Relaxed point defects in Zr4CN3 (R-3m)

Each is one defect in a periodic cell, named by the atoms that it adds and removes. Nearby atoms may have rearranged, and its site needn't be the most stable one. Unless it was free, the lattice is the bulk crystal's, which may come from another functional.

Cu in place of one Zr atom (C9CuN27Zr35), relaxed in r2SCAN:
72
Lattice="9.8 0 0 -4.9 -8.4871 0 13.0667 7.5441 -10.6716" pbc="T T T"
C 11.433 -0.944 -10.664
C 9.799 1.887 -10.664
C 13.064 1.884 -10.669
C 16.337 1.882 -10.654
C 14.698 4.72 -10.654
C 17.97 4.717 -10.651
C 21.231 4.721 -10.67
C 19.604 7.539 -10.67
Zr 11.441 0.948 -9.356
Zr 14.691 0.948 -9.365
Zr 13.066 3.762 -9.365
Zr 6.536 -1.884 -9.329
Zr 9.8 -1.884 -9.334
Zr 13.065 -1.88 -9.331
Zr 8.169 0.942 -9.334
Zr 9.805 3.767 -9.331
Zr 16.331 3.771 -9.319
N 4.901 -2.828 -7.951
N 9.858 0.033 -7.963
N 16.275 0.035 -7.965
N 13.067 5.59 -7.965
N 11.432 -2.831 -7.947
N 13.069 0 -7.939
N 8.164 2.828 -7.947
N 11.435 2.831 -7.939
N 14.701 2.829 -7.939
Cu 8.161 -0.947 -7.222
Zr 13.066 1.885 -6.658
Zr 3.273 -3.768 -6.615
Zr 6.551 -3.727 -6.628
Zr 9.777 -3.726 -6.632
Zr 11.388 -0.951 -6.637
Zr 4.948 -0.95 -6.628
Zr 6.562 1.843 -6.632
Zr 9.771 1.851 -6.637
N 6.481 -1.916 -5.267
N 9.857 -1.914 -5.267
N 13.061 -1.869 -5.338
N 11.435 0.944 -5.331
N 14.696 0.949 -5.335
N 8.171 1.006 -5.267
N 9.811 3.758 -5.338
N 13.07 3.766 -5.335
N 16.321 3.765 -5.339
Zr 8.164 -2.797 -4.064
Zr 6.559 -0.019 -4.064
Zr 9.765 -0.02 -4.067
Zr 3.265 -5.61 -3.983
Zr 1.674 -2.854 -3.983
Zr 4.857 -2.854 -3.987
Zr 13.075 -0.007 -4.019
Zr 11.432 2.84 -4.019
Zr 14.702 2.83 -4.022
N 6.54 -3.767 -2.714
N 9.79 -3.764 -2.723
N 4.907 -0.94 -2.714
N 8.17 -0.941 -2.713
N 11.423 -0.937 -2.72
N 6.536 1.874 -2.723
N 9.8 1.874 -2.72
N 13.064 1.884 -2.724
N 3.272 -3.769 -2.648
Zr -3.264 -7.542 -1.316
Zr -0.005 -7.541 -1.328
Zr 3.269 -7.548 -1.322
Zr -1.633 -4.721 -1.328
Zr 1.64 -4.711 -1.325
Zr 4.893 -4.709 -1.313
Zr -0.002 -1.882 -1.322
Zr 3.268 -1.895 -1.313
Zr 6.535 -1.885 -1.328
C 9.797 -0.002 -0.004

Cu in place of one C atom (C8CuN27Zr36), relaxed in r2SCAN:
72
Lattice="9.8 0 0 -4.9 -8.4871 0 13.0667 7.5441 -10.6716" pbc="T T T"
C 11.441 -0.94 -10.669
C 9.806 1.892 -10.669
C 13.07 1.888 -10.666
C 16.334 1.894 -10.67
C 14.707 4.711 -10.67
Zr 13.072 -1.873 -9.353
Zr 11.425 0.938 -9.351
Zr 9.814 3.77 -9.353
Zr 14.715 0.939 -9.349
Zr 13.07 3.787 -9.349
Zr 16.328 3.769 -9.349
Zr 6.431 -1.945 -9.236
Zr 9.912 -1.946 -9.234
Zr 8.171 1.07 -9.234
N 13.068 0.006 -7.954
N 11.439 2.827 -7.953
N 14.701 2.829 -7.959
N 4.885 -2.838 -7.932
N 8.168 -2.844 -7.935
N 11.453 -2.834 -7.938
N 6.521 0.008 -7.935
N 9.822 0.013 -7.931
N 8.172 2.849 -7.938
Zr 8.169 -0.942 -6.662
Zr 13.074 1.89 -6.651
Zr 3.268 -3.771 -6.642
Zr 6.553 -3.776 -6.628
Zr 9.791 -3.78 -6.634
Zr 4.907 -0.925 -6.628
Zr 11.441 -0.929 -6.628
Zr 6.522 1.882 -6.634
Zr 9.816 1.885 -6.628
N 1.638 -4.712 -5.334
N 4.901 -4.703 -5.336
N 3.278 -1.891 -5.336
N 6.533 -1.886 -5.335
N 9.802 -1.882 -5.335
N 8.171 0.943 -5.335
N 11.44 0.947 -5.334
N 14.696 0.95 -5.332
N 13.071 3.765 -5.332
Zr 4.9 -2.829 -4.016
Zr 8.157 -2.824 -4.041
Zr 11.449 -2.821 -4.035
Zr 6.533 -0.011 -4.041
Zr 9.805 0.003 -4.007
Zr 13.067 -0.014 -4.041
Zr 8.182 2.838 -4.035
Zr 11.421 2.836 -4.041
Zr 14.706 2.832 -4.03
N 3.273 -3.769 -2.713
N 6.534 -3.767 -2.715
N 9.801 -3.789 -2.731
N 8.151 -0.952 -2.738
N 4.905 -0.945 -2.716
N 11.454 -0.949 -2.734
N 6.52 1.895 -2.731
N 9.805 1.907 -2.734
N 13.089 1.899 -2.736
Zr 9.803 -2.008 -1.436
Zr 8.062 1.007 -1.436
Zr 11.543 1.006 -1.434
Zr 0.002 -7.553 -1.316
Zr -1.64 -4.709 -1.316
Zr 1.646 -4.708 -1.319
Zr 4.904 -4.726 -1.319
Zr 3.259 -1.877 -1.319
Zr 6.548 -1.877 -1.318
Cu -4.896 -8.485 0.001
C 1.633 -8.485 0
C -1.632 -2.83 0
C 4.903 -2.827 -0.003

Cu in place of one N atom (C9CuN26Zr36), relaxed in r2SCAN:
72
Lattice="9.8 0 0 -4.9 -8.4871 0 13.0667 7.5441 -10.6716" pbc="T T T"
C 11.432 -0.941 -10.669
C 9.801 1.883 -10.669
C 8.182 -0.934 -10.649
C 14.688 -0.937 -10.649
C 16.335 1.909 -10.645
C 11.433 4.702 -10.649
C 14.721 4.705 -10.645
C 17.947 4.704 -10.64
Zr 11.435 0.944 -9.363
Zr 21.233 6.601 -9.372
Zr 9.801 -1.875 -9.328
Zr 13.07 -1.875 -9.332
Zr 8.177 0.938 -9.328
Zr 14.69 0.938 -9.337
Zr 9.812 3.769 -9.332
Zr 13.058 3.766 -9.337
Zr 16.333 3.772 -9.331
N 4.902 -2.828 -7.952
N 8.163 -2.827 -7.954
N 6.533 -0.004 -7.954
N 9.802 0.001 -7.957
N 13.064 -0.001 -7.955
N 11.431 2.827 -7.955
N 14.702 2.83 -7.953
N 11.433 -2.828 -7.948
N 8.167 2.828 -7.948
Zr 6.529 -3.763 -6.662
Zr 9.809 -3.766 -6.652
Zr 4.905 -0.951 -6.662
Zr 11.426 -0.952 -6.66
Zr 6.543 1.891 -6.652
Zr 9.789 1.884 -6.66
Zr 13.069 1.887 -6.67
Zr 3.261 -3.776 -6.63
Zr 8.169 -0.942 -6.607
N 6.505 -1.902 -5.37
N 9.824 -1.901 -5.371
N 8.166 0.971 -5.371
N 11.474 0.966 -5.377
N 14.661 0.962 -5.373
N 13.064 3.729 -5.373
N 1.638 -4.713 -5.333
N 4.898 -4.71 -5.34
N 3.27 -1.89 -5.34
Zr 8.166 -2.944 -4.101
Zr 6.433 0.057 -4.101
Zr 9.899 0.057 -4.103
Zr 4.921 -2.817 -4.016
Zr 11.409 -2.814 -4.025
Zr 3.264 -0.022 -4.015
Zr 8.168 2.801 -4.025
Zr 11.413 2.837 -4.015
Zr 14.719 2.84 -4.023
N 1.614 -6.565 -2.711
N 4.917 -6.565 -2.704
N 0.021 -3.806 -2.711
N 3.266 -3.772 -2.734
N 6.513 -3.806 -2.711
N 1.674 -0.946 -2.704
N 4.86 -0.944 -2.711
Cu 8.167 -0.943 -2.699
N 13.067 1.886 -2.731
Zr 3.267 -7.428 -1.263
Zr 1.619 -4.723 -1.323
Zr 4.915 -4.723 -1.326
Zr 8.166 -4.695 -1.323
Zr 0.101 -1.943 -1.263
Zr 3.268 -1.869 -1.326
Zr 6.434 -1.943 -1.266
Zr 4.917 0.932 -1.323
Zr 11.416 0.933 -1.325
C -0.002 -5.659 -0.002

As in place of one Zr atom (AsC9N27Zr35), relaxed in r2SCAN:
72
Lattice="9.8 0 0 -4.9 -8.4871 0 13.0667 7.5441 -10.6716" pbc="T T T"
C 11.437 -0.948 -10.659
C 9.798 1.891 -10.659
C 13.073 1.89 -10.66
C 16.339 1.883 -10.663
C 14.7 4.721 -10.663
C 17.975 4.72 -10.662
C 21.234 4.761 -10.669
C 19.64 7.522 -10.669
As 21.24 6.605 -9.807
Zr 9.807 -1.899 -9.318
Zr 13.067 -1.895 -9.317
Zr 11.436 0.945 -9.349
Zr 8.159 0.955 -9.318
Zr 14.714 0.954 -9.321
Zr 9.793 3.777 -9.317
Zr 13.083 3.778 -9.321
Zr 16.335 3.773 -9.345
N 9.798 -0.001 -7.958
N 13.077 -0.001 -7.953
N 11.438 2.838 -7.953
N 4.807 -2.882 -7.88
N 8.26 -2.881 -7.879
N 11.439 -2.837 -7.943
N 6.535 0.107 -7.879
N 8.163 2.838 -7.943
N 14.711 2.835 -7.933
Zr 6.537 -3.727 -6.683
Zr 4.941 -0.963 -6.683
Zr 8.137 -0.96 -6.689
Zr 3.243 -3.786 -6.608
Zr 9.835 -3.78 -6.613
Zr 11.434 -0.932 -6.634
Zr 6.544 1.92 -6.613
Zr 9.81 1.881 -6.634
Zr 13.058 1.881 -6.646
N 6.536 -1.884 -5.356
N 1.626 -4.72 -5.292
N 3.276 -1.872 -5.336
N 9.799 -1.883 -5.335
N 8.169 0.941 -5.335
N 14.695 0.948 -5.336
N 11.448 0.952 -5.329
N 9.817 3.772 -5.336
N 13.068 3.765 -5.336
Zr 0.018 -5.648 -3.99
Zr 3.262 -5.642 -4.011
Zr 1.645 -2.841 -4.011
Zr 4.911 -2.823 -4.034
Zr 8.153 -2.813 -4.042
Zr 6.54 -0.02 -4.042
Zr 9.808 0.005 -4.042
Zr 13.062 -0.001 -4.017
Zr 11.43 2.825 -4.017
N 3.273 -3.769 -2.7
N 6.539 -3.77 -2.714
N 9.797 -3.767 -2.708
N 4.905 -0.939 -2.714
N 8.17 -0.941 -2.718
N 11.436 -0.931 -2.712
N 6.536 1.881 -2.708
N 9.812 1.882 -2.712
N 13.062 1.883 -2.695
Zr 3.267 -7.514 -1.364
Zr 0.026 -1.901 -1.364
Zr 6.515 -1.897 -1.354
Zr -3.253 -7.536 -1.322
Zr -0.007 -7.536 -1.335
Zr -1.629 -4.725 -1.335
Zr 1.636 -4.713 -1.303
Zr 4.904 -4.713 -1.318
Zr 3.27 -1.884 -1.318
C 9.769 -0.018 -0.001

As in place of one C atom (AsC8N27Zr36), relaxed in r2SCAN:
72
Lattice="9.8 0 0 -4.9 -8.4871 0 13.0667 7.5441 -10.6716" pbc="T T T"
C 13.065 1.885 -10.67
C 21.227 4.707 -10.67
C 19.59 7.542 -10.67
Zr 11.434 0.943 -9.344
Zr 14.698 0.947 -9.344
Zr 13.069 3.768 -9.344
Zr 16.33 3.77 -9.348
Zr 19.604 3.768 -9.35
Zr 17.965 6.606 -9.35
Zr 17.969 1.103 -9.238
Zr 14.84 6.523 -9.238
Zr 21.098 6.523 -9.239
N 13.068 0.001 -7.953
N 11.434 2.829 -7.953
N 4.872 -2.845 -7.927
N 8.165 -2.843 -7.942
N 11.463 -2.848 -7.923
N 6.52 0.005 -7.942
N 9.811 0.006 -7.945
N 14.7 2.829 -7.95
N 8.165 2.865 -7.923
Zr 13.063 1.884 -6.652
Zr 3.27 -3.77 -6.65
Zr 6.54 -3.781 -6.615
Zr 9.79 -3.78 -6.628
Zr 4.895 -0.933 -6.615
Zr 8.17 -0.941 -6.646
Zr 11.439 -0.926 -6.62
Zr 6.522 1.881 -6.628
Zr 9.817 1.882 -6.62
N 4.894 -4.706 -5.327
N 3.272 -1.896 -5.327
N 6.527 -1.89 -5.344
N 9.803 -1.89 -5.336
N 8.164 0.947 -5.336
N 11.44 0.947 -5.328
N 14.695 0.953 -5.344
N 6.533 3.772 -5.336
N 13.073 3.763 -5.344
Zr 8.15 -2.825 -4.051
Zr 6.528 -0.017 -4.051
Zr 13.071 -0.01 -4.056
Zr 11.427 2.838 -4.056
Zr 4.904 -2.827 -4.02
Zr 11.445 -2.824 -4.044
Zr 9.796 -0.002 -4.026
Zr 8.177 2.837 -4.044
Zr 14.696 2.827 -4.022
N 3.267 -3.772 -2.722
N 6.532 -3.772 -2.718
N 9.802 -3.808 -2.749
N 4.899 -0.944 -2.718
N 8.156 -0.949 -2.726
N 11.446 -0.948 -2.73
N 6.503 1.905 -2.749
N 9.802 1.9 -2.73
N 13.095 1.902 -2.745
Zr -3.131 -7.466 -1.433
Zr 3.127 -7.466 -1.434
Zr -0.002 -2.046 -1.434
Zr 0.002 -7.549 -1.322
Zr -1.637 -4.711 -1.322
Zr 1.637 -4.713 -1.324
Zr 4.898 -4.711 -1.328
Zr 3.269 -1.89 -1.328
Zr 6.533 -1.886 -1.327
C -1.623 -8.485 -0.001
C -3.26 -5.65 -0.001
C 3.263 -5.651 0
C 1.637 -2.836 0
C 4.902 -2.828 -0.002
As 0 0 0

As in place of one N atom (AsC9N26Zr36), relaxed in r2SCAN:
72
Lattice="9.8 0 0 -4.9 -8.4871 0 13.0667 7.5441 -10.6716" pbc="T T T"
C 11.433 -0.938 -10.668
C 9.804 1.883 -10.668
C 13.064 1.885 -10.67
C 8.18 -0.936 -10.642
C 14.689 -0.935 -10.643
C 16.334 1.921 -10.629
C 11.435 4.702 -10.643
C 14.73 4.698 -10.629
C 17.935 4.697 -10.63
Zr 11.433 0.943 -9.357
Zr 9.809 -1.88 -9.323
Zr 13.061 -1.885 -9.325
Zr 8.177 0.948 -9.323
Zr 14.692 0.946 -9.33
Zr 9.798 3.766 -9.325
Zr 13.066 3.764 -9.33
Zr 16.337 3.774 -9.314
Zr 21.233 6.601 -9.343
N 4.899 -2.83 -7.952
N 8.165 -2.826 -7.951
N 6.535 -0.003 -7.951
N 9.802 0.001 -7.959
N 13.06 -0.005 -7.974
N 11.426 2.826 -7.974
N 14.699 2.829 -7.962
N 11.436 -2.822 -7.943
N 8.175 2.828 -7.943
Zr 6.526 -3.774 -6.661
Zr 4.894 -0.948 -6.661
Zr 11.439 -0.943 -6.661
Zr 6.533 1.897 -6.661
Zr 9.803 1.891 -6.661
Zr 13.067 1.886 -6.655
Zr 14.71 4.709 -6.661
Zr 3.264 -3.774 -6.637
Zr 8.168 -0.942 -6.63
N 6.518 -1.895 -5.364
N 9.814 -1.898 -5.365
N 8.164 0.961 -5.365
N 11.484 0.972 -5.396
N 14.651 0.972 -5.397
N 13.067 3.715 -5.397
N 1.639 -4.712 -5.334
N 4.893 -4.709 -5.341
N 3.268 -1.895 -5.341
Zr 8.161 -2.992 -4.134
Zr 6.39 0.077 -4.134
Zr 9.941 0.081 -4.129
Zr 4.91 -2.823 -4.025
Zr 11.425 -2.821 -4.031
Zr 13.065 -0.004 -4.039
Zr 8.17 2.817 -4.031
Zr 11.429 2.83 -4.039
Zr 14.701 2.829 -4.039
N 4.915 -6.571 -2.706
N 3.266 -3.772 -2.722
N 6.517 -3.8 -2.711
N 9.818 -3.8 -2.712
N 1.667 -0.945 -2.706
N 4.867 -0.943 -2.711
As 8.166 -0.943 -2.71
N 6.518 1.916 -2.712
N 13.068 1.887 -2.718
Zr -3.27 -7.546 -1.326
Zr 0.003 -7.548 -1.321
Zr -1.635 -4.71 -1.321
Zr 1.631 -4.716 -1.317
Zr 4.902 -4.716 -1.318
Zr 3.267 -1.884 -1.318
Zr 3.268 -7.418 -1.226
Zr 0.11 -1.948 -1.226
Zr 6.426 -1.948 -1.226

Sn in place of one Zr atom (C9N27SnZr35), relaxed in r2SCAN:
72
Lattice="9.8 0 0 -4.9 -8.4871 0 13.0667 7.5441 -10.6716" pbc="T T T"
C 11.435 -0.944 -10.668
C 9.8 1.887 -10.668
C 16.34 1.879 -10.668
C 14.697 4.724 -10.668
C 17.976 4.72 -10.663
Sn 21.24 6.605 -9.475
Zr 11.438 0.946 -9.338
Zr 8.176 0.96 -9.338
Zr 14.695 0.961 -9.34
Zr 9.798 3.761 -9.342
Zr 13.08 3.759 -9.34
Zr 16.335 3.773 -9.344
Zr 14.719 6.6 -9.338
Zr 17.956 6.605 -9.342
N 11.441 -2.826 -7.952
N 9.798 -0.001 -7.96
N 13.077 -0.004 -7.952
N 8.173 2.834 -7.952
N 11.435 2.84 -7.952
N 4.924 -2.815 -7.938
N 8.14 -2.812 -7.949
N 6.535 -0.032 -7.949
N 14.703 2.83 -7.946
Zr 3.254 -3.779 -6.632
Zr 6.541 -3.768 -6.629
Zr 9.819 -3.775 -6.633
Zr 4.907 -0.938 -6.629
Zr 8.174 -0.939 -6.627
Zr 11.434 -0.937 -6.638
Zr 6.54 1.904 -6.633
Zr 9.806 1.883 -6.638
Zr 13.066 1.886 -6.648
N 1.637 -4.713 -5.33
N 4.896 -4.71 -5.341
N 3.269 -1.892 -5.341
N 6.532 -1.887 -5.339
N 9.808 -1.896 -5.334
N 11.445 0.95 -5.331
N 8.163 0.955 -5.334
N 14.704 0.954 -5.336
N 13.078 3.769 -5.336
Zr 4.908 -2.825 -4.022
Zr 8.163 -2.817 -4.028
Zr 11.437 -2.821 -4.027
Zr 6.542 -0.009 -4.028
Zr 9.795 -0.003 -4.039
Zr 13.072 -0.008 -4.022
Zr 8.175 2.828 -4.027
Zr 11.429 2.837 -4.022
Zr 14.704 2.831 -4.018
N 3.265 -3.773 -2.715
N 6.542 -3.774 -2.707
N 9.803 -3.771 -2.711
N 4.903 -0.934 -2.707
N 8.174 -0.939 -2.702
N 11.435 -0.937 -2.706
N 6.535 1.888 -2.711
N 9.807 1.885 -2.706
N 13.069 1.887 -2.703
Zr 3.266 -7.517 -1.353
Zr 0.023 -1.9 -1.353
Zr 6.514 -1.898 -1.354
Zr -3.25 -7.535 -1.33
Zr -0.01 -7.534 -1.33
Zr -1.629 -4.728 -1.33
Zr 1.637 -4.713 -1.318
Zr 4.903 -4.711 -1.321
Zr 3.272 -1.886 -1.321
C -4.884 -8.478 -0.004
C 1.629 -8.481 0.001
C 0.004 -5.656 0.001
C -1.63 -2.836 0.001

Sn in place of one C atom (C8N27SnZr36), relaxed in r2SCAN:
72
Lattice="9.8 0 0 -4.9 -8.4871 0 13.0667 7.5441 -10.6716" pbc="T T T"
C 13.066 1.886 -10.665
Zr 9.808 3.767 -9.352
Zr 17.967 6.611 -9.352
Zr 11.43 0.941 -9.349
Zr 14.703 0.941 -9.346
Zr 13.066 3.776 -9.346
Zr 16.327 3.768 -9.349
Zr 6.359 -1.987 -9.186
Zr 9.981 -1.984 -9.186
Zr 8.172 1.149 -9.186
N 13.065 0.006 -7.952
N 11.438 2.825 -7.952
N 14.697 2.827 -7.958
N 4.849 -2.858 -7.91
N 8.167 -2.858 -7.92
N 11.482 -2.858 -7.906
N 6.508 0.015 -7.92
N 9.828 0.016 -7.917
N 8.166 2.886 -7.906
Zr 8.165 -0.944 -6.66
Zr 13.068 1.887 -6.654
Zr 3.269 -3.771 -6.631
Zr 6.538 -3.783 -6.613
Zr 9.792 -3.788 -6.621
Zr 4.892 -0.934 -6.613
Zr 11.445 -0.926 -6.614
Zr 6.515 1.887 -6.621
Zr 9.821 1.888 -6.614
N 4.902 -4.706 -5.322
N 3.275 -1.889 -5.322
N 6.53 -1.888 -5.339
N 9.797 -1.881 -5.336
N 8.17 0.938 -5.336
N 11.436 0.945 -5.333
N 14.692 0.946 -5.349
N 6.533 3.772 -5.336
N 13.065 3.763 -5.349
Zr 8.146 -2.831 -4.057
Zr 11.451 -2.83 -4.05
Zr 6.521 -0.017 -4.057
Zr 13.074 -0.009 -4.059
Zr 8.175 2.845 -4.05
Zr 11.429 2.84 -4.059
Zr 4.899 -2.83 -4.018
Zr 9.802 0.001 -4.012
Zr 14.698 2.828 -4.041
N 9.8 -3.829 -2.766
N 8.139 -0.959 -2.755
N 11.459 -0.958 -2.752
N 6.484 1.915 -2.766
N 9.799 1.915 -2.752
N 13.118 1.915 -2.762
N 3.269 -3.77 -2.714
N 6.529 -3.768 -2.72
N 4.902 -0.949 -2.72
Zr 9.794 -2.092 -1.485
Zr 7.986 1.041 -1.485
Zr 11.608 1.044 -1.486
Zr -1.642 -4.71 -1.32
Zr 1.64 -4.711 -1.322
Zr 4.901 -4.719 -1.326
Zr 3.264 -1.884 -1.326
Zr 6.536 -1.884 -1.322
Zr 4.9 0.933 -1.32
C -1.612 -8.487 0.001
C -3.256 -5.64 0.001
C 3.256 -5.639 0
C 1.644 -2.848 0
C 4.9 -2.829 -0.007
C 8.156 -2.847 -0.001
Sn 0 0 0
C 6.512 0 -0.001

Sn in place of one N atom (C9N26SnZr36), relaxed in r2SCAN:
72
Lattice="9.8 0 0 -4.9 -8.4871 0 13.0667 7.5441 -10.6716" pbc="T T T"
C 11.434 -0.934 -10.667
C 9.808 1.882 -10.667
C 8.191 -0.929 -10.625
C 14.687 -0.929 -10.628
C 16.339 1.941 -10.607
C 11.439 4.696 -10.628
C 14.751 4.692 -10.607
C 17.922 4.689 -10.611
Zr 11.437 0.945 -9.361
Zr 21.235 6.602 -9.354
Zr 9.815 -1.874 -9.315
Zr 13.064 -1.88 -9.319
Zr 8.185 0.95 -9.315
Zr 14.691 0.948 -9.323
Zr 9.804 3.766 -9.319
Zr 13.066 3.762 -9.323
Zr 16.34 3.776 -9.295
N 9.804 0.002 -7.954
N 13.061 -0.008 -7.978
N 11.423 2.828 -7.978
N 14.705 2.832 -7.964
N 4.906 -2.826 -7.945
N 8.165 -2.819 -7.946
N 11.44 -2.815 -7.934
N 6.542 -0.006 -7.946
N 8.183 2.828 -7.934
Zr 11.445 -0.942 -6.667
Zr 14.692 -0.946 -6.672
Zr 9.807 1.896 -6.667
Zr 13.071 1.889 -6.676
Zr 16.333 1.904 -6.666
Zr 11.427 4.709 -6.672
Zr 14.715 4.706 -6.666
Zr 3.264 -3.773 -6.636
Zr 8.173 -0.939 -6.613
N 6.506 -1.902 -5.387
N 9.83 -1.907 -5.386
N 8.164 0.98 -5.386
N 11.506 0.985 -5.419
N 14.636 0.982 -5.417
N 13.069 3.697 -5.417
N 1.648 -4.707 -5.329
N 4.891 -4.701 -5.34
N 3.274 -1.901 -5.34
Zr 8.165 -3.041 -4.165
Zr 6.349 0.105 -4.165
Zr 9.991 0.11 -4.158
Zr 4.923 -2.816 -4.019
Zr 11.418 -2.81 -4.026
Zr 13.068 -0.005 -4.038
Zr 8.176 2.806 -4.026
Zr 11.43 2.832 -4.038
Zr 14.707 2.833 -4.039
N 1.609 -6.549 -2.712
N 4.93 -6.548 -2.701
N 0.033 -3.819 -2.712
N 3.268 -3.771 -2.73
N 6.509 -3.819 -2.712
N 1.694 -0.944 -2.701
N 4.847 -0.941 -2.712
Sn 8.17 -0.941 -2.698
N 13.074 1.89 -2.719
Zr 0.013 -7.551 -1.319
Zr -3.273 -7.548 -1.324
Zr -1.633 -4.701 -1.319
Zr 1.631 -4.717 -1.311
Zr 4.91 -4.715 -1.313
Zr 3.272 -1.877 -1.313
Zr 3.272 -7.358 -1.188
Zr 0.164 -1.974 -1.188
Zr 6.378 -1.976 -1.192
C -0.001 -5.659 -0.001

Ag in place of one Zr atom (AgC9N27Zr35), relaxed in r2SCAN:
72
Lattice="9.8 0 0 -4.9 -8.4871 0 13.0667 7.5441 -10.6716" pbc="T T T"
C 8.169 -0.942 -10.659
C 11.435 -0.943 -10.668
C 9.801 1.887 -10.668
C 16.342 1.884 -10.66
C 14.703 4.724 -10.66
C 17.972 4.718 -10.655
Zr 11.454 0.955 -9.372
Zr 14.687 0.955 -9.382
Zr 13.07 3.755 -9.382
Zr 6.542 -1.881 -9.324
Zr 9.8 -1.882 -9.331
Zr 13.07 -1.881 -9.337
Zr 8.17 0.941 -9.331
Zr 9.806 3.772 -9.337
Zr 16.338 3.774 -9.324
N 4.908 -2.824 -7.95
N 11.432 -2.825 -7.951
N 9.932 0.076 -8.007
N 16.209 0.076 -8.011
N 8.169 2.826 -7.951
N 13.07 5.512 -8.011
N 13.072 -0.002 -7.943
N 11.435 2.834 -7.943
N 14.706 2.832 -7.949
Ag 8.163 -0.946 -6.806
Zr 3.274 -3.768 -6.622
Zr 6.557 -3.746 -6.643
Zr 9.783 -3.745 -6.643
Zr 4.934 -0.936 -6.643
Zr 11.407 -0.942 -6.647
Zr 6.548 1.857 -6.643
Zr 9.788 1.862 -6.647
Zr 13.073 1.89 -6.65
N 8.169 -4.712 -5.339
N 13.066 -1.868 -5.342
N 4.904 0.943 -5.339
N 11.433 0.943 -5.338
N 9.815 3.762 -5.342
N 16.328 3.769 -5.341
N 6.448 -1.935 -5.244
N 9.891 -1.928 -5.247
N 8.176 1.043 -5.247
Zr 9.783 -0.01 -4.051
Zr 3.267 -5.605 -3.982
Zr 1.679 -2.855 -3.982
Zr 4.858 -2.853 -3.986
Zr 8.172 -2.812 -4.049
Zr 6.55 -0.004 -4.049
Zr 13.075 0.001 -4.024
Zr 11.439 2.836 -4.024
Zr 14.701 2.83 -4.035
N 3.278 -3.766 -2.65
N 6.542 -3.762 -2.719
N 9.792 -3.76 -2.726
N 4.913 -0.941 -2.719
N 8.172 -0.94 -2.719
N 11.427 -0.936 -2.72
N 6.54 1.874 -2.726
N 9.803 1.877 -2.72
N 13.067 1.886 -2.724
Zr 3.276 -7.55 -1.322
Zr -3.262 -7.542 -1.317
Zr 1.644 -4.709 -1.337
Zr 4.899 -4.709 -1.315
Zr 8.167 -4.719 -1.338
Zr -0.001 -1.875 -1.322
Zr 3.272 -1.89 -1.315
Zr 6.542 -1.881 -1.327
Zr 4.897 0.945 -1.338
C 0.001 -5.658 -0.022
C 8.168 -2.821 -0.004
C 6.541 -0.003 -0.004

Ag in place of one C atom (AgC8N27Zr36), relaxed in r2SCAN:
72
Lattice="9.8 0 0 -4.9 -8.4871 0 13.0667 7.5441 -10.6716" pbc="T T T"
Ag 8.17 -0.941 -10.67
C 11.429 -0.941 -10.667
C 9.8 1.881 -10.667
C 13.07 1.888 -10.664
C 16.338 1.886 -10.67
C 14.702 4.719 -10.67
Zr 13.073 -1.871 -9.353
Zr 11.424 0.937 -9.354
Zr 14.716 0.939 -9.351
Zr 9.816 3.77 -9.353
Zr 13.071 3.787 -9.351
Zr 16.326 3.768 -9.347
Zr 6.367 -1.982 -9.183
Zr 9.978 -1.982 -9.178
Zr 8.173 1.145 -9.179
N 14.7 2.829 -7.956
N 4.865 -2.849 -7.913
N 8.167 -2.841 -7.94
N 11.476 -2.846 -7.92
N 6.523 0.006 -7.94
N 9.821 0.012 -7.937
N 13.068 0.008 -7.95
N 11.441 2.826 -7.95
N 8.174 2.874 -7.92
Zr 8.171 -0.941 -6.668
Zr 13.072 1.889 -6.664
Zr 3.269 -3.771 -6.647
Zr 6.556 -3.777 -6.62
Zr 9.786 -3.781 -6.631
Zr 4.907 -0.921 -6.62
Zr 11.442 -0.922 -6.616
Zr 6.519 1.878 -6.631
Zr 9.823 1.883 -6.616
N 1.637 -4.713 -5.334
N 4.903 -4.696 -5.333
N 3.284 -1.893 -5.333
N 6.529 -1.889 -5.338
N 9.803 -1.883 -5.335
N 8.171 0.944 -5.335
N 11.445 0.95 -5.332
N 14.69 0.953 -5.336
N 13.071 3.758 -5.336
Zr 8.151 -2.822 -4.053
Zr 6.532 -0.017 -4.053
Zr 4.902 -2.828 -4.005
Zr 11.455 -2.817 -4.038
Zr 9.803 0.002 -4.002
Zr 13.066 -0.018 -4.049
Zr 8.188 2.841 -4.038
Zr 11.418 2.837 -4.049
Zr 14.705 2.832 -4.022
N 13.108 1.91 -2.756
N 3.273 -3.768 -2.714
N 6.532 -3.765 -2.72
N 9.801 -3.813 -2.749
N 8.152 -0.951 -2.732
N 4.905 -0.947 -2.72
N 11.45 -0.946 -2.729
N 6.498 1.907 -2.749
N 9.806 1.902 -2.729
Zr 9.801 -2.084 -1.491
Zr 7.996 1.042 -1.49
Zr 11.606 1.043 -1.487
Zr 0.001 -7.555 -1.316
Zr -1.642 -4.709 -1.316
Zr 1.648 -4.707 -1.322
Zr 4.903 -4.727 -1.318
Zr 3.258 -1.878 -1.318
Zr 6.55 -1.876 -1.315
C -1.626 -2.82 -0.002
C 4.904 -2.827 -0.005
C 6.545 0.002 -0.002
